Relaxed crystal structures

Cs3Ag3As2 (R-3m), relaxed in r2SCAN:
{"group": "R-3m", "cell": {"a": 6.464, "c": 22.14}, "sites": [["Cs", "3a", 0, 0, 0], ["Cs", "6c", 0, 0, 0.4091], ["Ag", "9d", 0.5, 0, 0.5], ["As", "6c", 0, 0, 0.2447]]}

CsK2Ag3As2 (R-3m), relaxed in r2SCAN:
{"group": "R-3m", "cell": {"a": 6.069, "c": 21.802}, "sites": [["Cs", "3a", 0, 0, 0], ["K", "6c", 0, 0, 0.4092], ["Ag", "9d", 0.5, 0, 0.5], ["As", "6c", 0, 0, 0.2518]]}

LiBaAgAs2 (I-4m2), relaxed in r2SCAN:
{"group": "I-4m2", "cell": {"a": 4.578, "c": 10.85}, "sites": [["Li", "2a", 0, 0, 0], ["Ba", "2c", 0, 0.5, 0.25], ["Ag", "2b", 0, 0, 0.5], ["As", "4f", 0, 0.5, 0.6323]]}

Rb2AgAs (Cmcm), relaxed in r2SCAN:
{"group": "Cmcm", "cell": {"a": 10.506, "b": 8.1, "c": 6.226}, "sites": [["Rb", "8g", 0.17, 0.3564, 0.25], ["Ag", "4a", 0, 0, 0], ["As", "4c", 0, 0.7519, 0.25]]}

Na2AgAs (Cmcm), relaxed in r2SCAN:
{"group": "Cmcm", "cell": {"a": 8.761, "b": 7.38, "c": 5.586}, "sites": [["Na", "8g", 0.1762, 0.3548, 0.25], ["Ag", "4a", 0, 0, 0], ["As", "4c", 0, 0.7127, 0.25]]}

BaAg6As2 (P4/mmm), relaxed in r2SCAN:
{"group": "P4/mmm", "cell": {"a": 4.459, "c": 9.531}, "sites": [["Ba", "1a", 0, 0, 0], ["Ag", "1b", 0, 0, 0.5], ["Ag", "1d", 0.5, 0.5, 0.5], ["Ag", "4i", 0, 0.5, 0.3111], ["As", "2h", 0.5, 0.5, 0.1588]]}
